Relaxed structures: LaPbSbO6

Films of LaPbSbO6 with (11-20) faces were cut to different thicknesses. Each has the bulk's composition, and bare surfaces. Indices refer to the conventional cell of the ordered crystal (P312). The in-plane lattice was held at the bulk's, and all atoms relaxed.

LaPbSbO6 (P312), relaxed in HSE06:
{"group": "P312", "cell": {"a": 5.448, "c": 5.178}, "sites": [["La", "1f", "2/3", "1/3", 0.5], ["O", "6l", 0.0177, 0.3102, 0.2166], ["Pb", "1c", "1/3", "2/3", 0], ["Sb", "1a", 0, 0, 0]]}

The (11-20) surface of LaPbSbO6 (P312), 5.5 Å film, relaxed in HSE06:
18
Lattice="5.1776 0 0 0 9.4358 0 0 0 17.9012" pbc="T T F"
O 1.592 3.263 6.488
O 1.069 9.389 7.057
Pb 0.609 4.731 7.366
O 1.742 6.565 7.561
O 4.393 6.274 7.8
Sb 0.351 7.906 7.931
La 2.313 1.67 8.031
O 4.248 3.237 8.129
O 3.889 8.86 8.538
O 1.288 4.142 9.363
O 0.93 7.955 9.772
La 2.865 6.388 9.871
Sb 4.826 3.188 9.97
O 0.785 1.556 10.101
O 3.435 1.847 10.34
Pb 4.569 0.013 10.535
O 4.108 4.671 10.844
O 3.586 7.981 11.413

The (11-20) surface of LaPbSbO6 (P312), 5.5 Å film, relaxed in PBEsol:
18
Lattice="5.1502 0 0 0 9.4706 0 0 0 17.9012" pbc="T T F"
O 1.636 3.26 6.486
O 1.039 9.467 7.079
Pb 0.627 4.742 7.363
O 1.75 6.614 7.524
O 4.33 6.284 7.784
Sb 0.324 7.942 7.919
La 2.293 1.692 8.044
O 4.253 3.213 8.117
O 3.798 8.873 8.536
O 1.352 4.137 9.365
O 0.898 7.949 9.784
La 2.857 6.428 9.857
Sb 4.826 3.207 9.982
O 0.82 1.549 10.117
O 3.4 1.878 10.377
Pb 4.524 0.007 10.538
O 4.112 4.732 10.823
O 3.514 7.996 11.415

The (11-20) surface of LaPbSbO6 (P312), 5.5 Å film, relaxed in r2SCAN:
18
Lattice="5.1794 0 0 0 9.4733 0 0 0 17.9012" pbc="T T F"
O 1.63 3.273 6.474
O 1.032 9.447 7.068
Pb 0.621 4.748 7.351
O 1.736 6.616 7.532
O 4.368 6.288 7.802
Sb 0.32 7.94 7.925
La 2.322 1.674 8.027
O 4.278 3.232 8.125
O 3.844 8.884 8.543
O 1.335 4.147 9.358
O 0.902 7.969 9.776
La 2.857 6.411 9.874
Sb 4.86 3.204 9.977
O 0.811 1.552 10.099
O 3.443 1.879 10.369
Pb 4.559 0.011 10.551
O 4.147 4.711 10.833
O 3.549 8.01 11.427

The (11-20) surface of LaPbSbO6 (P312), 8.2 Å film, relaxed in HSE06:
27
Lattice="5.1776 0 0 0 9.4358 0 0 0 20.6351" pbc="T T F"
O 1.249 3.208 6.681
O 1.019 6.449 6.654
O 1.063 9.304 6.808
Pb 0.197 4.704 7.525
La 2.404 1.556 7.638
Sb 0.183 7.864 7.661
O 4.117 6.378 8.229
O 4.066 9.149 8.472
O 4.117 3.265 8.626
O 1.18 7.919 9.328
O 1.15 4.561 9.463
O 1.144 1.69 9.639
Pb 0 0.01 10.318
Sb 0 3.198 10.318
La 2.589 6.232 10.318
O 4.034 1.69 10.996
O 4.027 4.561 11.172
O 3.998 7.919 11.308
O 1.06 3.265 12.009
O 1.112 9.149 12.163
O 1.06 6.378 12.407
La 2.773 1.556 12.997
Sb 4.995 7.864 12.974
Pb 4.98 4.704 13.11
O 4.114 9.304 13.827
O 3.929 3.208 13.954
O 4.158 6.449 13.982

The (11-20) surface of LaPbSbO6 (P312), 8.2 Å film, relaxed in PBEsol:
27
Lattice="5.1502 0 0 0 9.4706 0 0 0 20.6351" pbc="T T F"
O 1.007 6.478 6.604
O 1.263 3.198 6.692
O 1.071 9.352 6.805
Pb 0.186 4.72 7.514
La 2.411 1.558 7.64
Sb 0.17 7.897 7.646
O 4.059 6.407 8.239
O 4.006 9.192 8.463
O 4.066 3.266 8.619
O 1.188 7.936 9.324
O 1.16 4.587 9.462
O 1.167 1.7 9.639
Pb 0 0.009 10.318
Sb 0 3.211 10.318
La 2.575 6.259 10.318
O 3.983 1.7 10.996
O 3.99 4.587 11.173
O 3.962 7.936 11.311
O 1.084 3.266 12.016
O 1.144 9.192 12.172
O 1.091 6.407 12.396
La 2.739 1.558 12.996
Sb 4.981 7.897 12.989
Pb 4.964 4.72 13.121
O 4.079 9.352 13.83
O 3.887 3.198 13.943
O 4.143 6.478 14.031

The (11-20) surface of LaPbSbO6 (P312), 8.2 Å film, relaxed in r2SCAN:
27
Lattice="5.1794 0 0 0 9.4733 0 0 0 20.6351" pbc="T T F"
O 1.047 6.48 6.65
O 1.261 3.208 6.675
O 1.058 9.348 6.797
Pb 0.192 4.72 7.508
La 2.429 1.557 7.634
Sb 0.178 7.898 7.649
O 4.105 6.409 8.221
O 4.046 9.181 8.467
O 4.104 3.273 8.625
O 1.185 7.951 9.32
O 1.153 4.578 9.46
O 1.157 1.705 9.641
Pb 0 0.013 10.318
Sb 0 3.213 10.318
La 2.59 6.258 10.318
O 4.022 1.705 10.994
O 4.026 4.578 11.176
O 3.995 7.951 11.315
O 1.075 3.273 12.01
O 1.134 9.181 12.169
O 1.075 6.409 12.414
La 2.75 1.557 13.001
Sb 5.002 7.898 12.986
Pb 4.988 4.72 13.127
O 4.122 9.348 13.838
O 3.919 3.208 13.96
O 4.132 6.48 13.985

The (11-20) surface of LaPbSbO6 (P312), 10.9 Å film, relaxed in HSE06:
36
Lattice="5.1776 0 0 0 9.4358 0 0 0 23.369" pbc="T T F"
O 1.238 3.199 6.68
O 1.063 6.461 6.698
O 1.02 9.313 6.808
Pb 0.233 4.712 7.538
La 2.381 1.541 7.642
Sb 0.19 7.867 7.691
O 4.128 6.372 8.224
O 4.017 9.104 8.492
O 4.069 3.311 8.608
O 1.167 7.932 9.364
O 1.137 4.566 9.496
O 1.052 1.663 9.575
Sb 5.124 3.17 10.279
La 2.675 6.274 10.299
Pb 5.085 0.004 10.351
O 3.969 1.705 11.012
O 4.066 4.547 11.234
O 4.092 7.899 11.44
O 1.085 3.181 11.929
O 1.112 9.265 12.135
O 1.209 6.423 12.357
Pb 0.093 4.722 13.018
La 2.503 1.556 13.07
Sb 0.054 7.888 13.09
O 4.126 6.381 13.794
O 4.041 9.284 13.873
O 4.011 3.215 14.005
O 1.108 8.029 14.761
O 1.161 4.386 14.877
O 1.05 1.654 15.145
Sb 4.988 3.149 15.678
La 2.797 6.259 15.727
Pb 4.945 9.43 15.831
O 4.158 4.595 16.561
O 4.114 1.743 16.671
O 3.94 7.917 16.69

The (11-20) surface of LaPbSbO6 (P312), 10.9 Å film, relaxed in PBEsol:
36
Lattice="5.1502 0 0 0 9.4706 0 0 0 23.369" pbc="T T F"
O 1.055 6.49 6.646
O 1.249 3.189 6.689
O 1.028 9.362 6.8
Pb 0.222 4.73 7.524
La 2.388 1.543 7.639
Sb 0.178 7.899 7.671
O 4.067 6.401 8.223
O 3.955 9.144 8.475
O 4.01 3.32 8.598
O 1.169 7.947 9.359
O 1.139 4.599 9.5
O 1.063 1.672 9.559
Pb 5.053 0.003 10.346
Sb 5.09 3.182 10.274
La 2.657 6.298 10.293
O 3.913 1.714 11.014
O 4.013 4.565 11.236
O 4.049 7.913 11.441
O 1.101 3.177 11.928
O 1.137 9.3 12.133
O 1.237 6.449 12.355
Pb 0.097 4.738 13.023
La 2.493 1.563 13.076
Sb 0.06 7.917 13.095
O 4.087 6.408 13.81
O 4.012 9.334 13.869
O 3.981 3.212 14.01
O 1.14 8.055 14.771
O 1.195 4.409 14.894
O 1.083 1.666 15.147
Sb 4.972 3.164 15.698
La 2.763 6.278 15.73
Pb 4.929 9.465 15.845
O 4.122 4.627 16.569
O 4.095 1.755 16.723
O 3.901 7.924 16.68

The (11-20) surface of LaPbSbO6 (P312), 10.9 Å film, relaxed in r2SCAN:
36
Lattice="5.1794 0 0 0 9.4733 0 0 0 23.369" pbc="T T F"
O 1.251 3.197 6.669
O 1.102 6.495 6.699
O 1.007 9.361 6.795
Pb 0.23 4.729 7.515
La 2.406 1.541 7.638
Sb 0.184 7.9 7.675
O 4.114 6.4 8.199
O 3.991 9.127 8.486
O 4.05 3.325 8.602
O 1.165 7.966 9.357
O 1.134 4.586 9.492
O 1.052 1.675 9.562
Sb 5.121 3.184 10.272
La 2.674 6.301 10.283
Pb 5.081 0.006 10.351
O 3.949 1.719 11.007
O 4.053 4.563 11.23
O 4.088 7.92 11.447
O 1.092 3.184 11.922
O 1.126 9.3 12.139
O 1.23 6.456 12.362
Pb 0.098 4.743 13.018
La 2.505 1.565 13.086
Sb 0.059 7.92 13.097
O 4.127 6.412 13.807
O 4.045 9.323 13.877
O 4.015 3.229 14.013
O 1.129 8.061 14.767
O 1.189 4.39 14.883
O 1.065 1.664 15.17
Sb 4.996 3.164 15.694
La 2.774 6.277 15.731
Pb 4.949 9.465 15.854
O 4.172 4.624 16.574
O 4.077 1.758 16.67
O 3.929 7.934 16.7
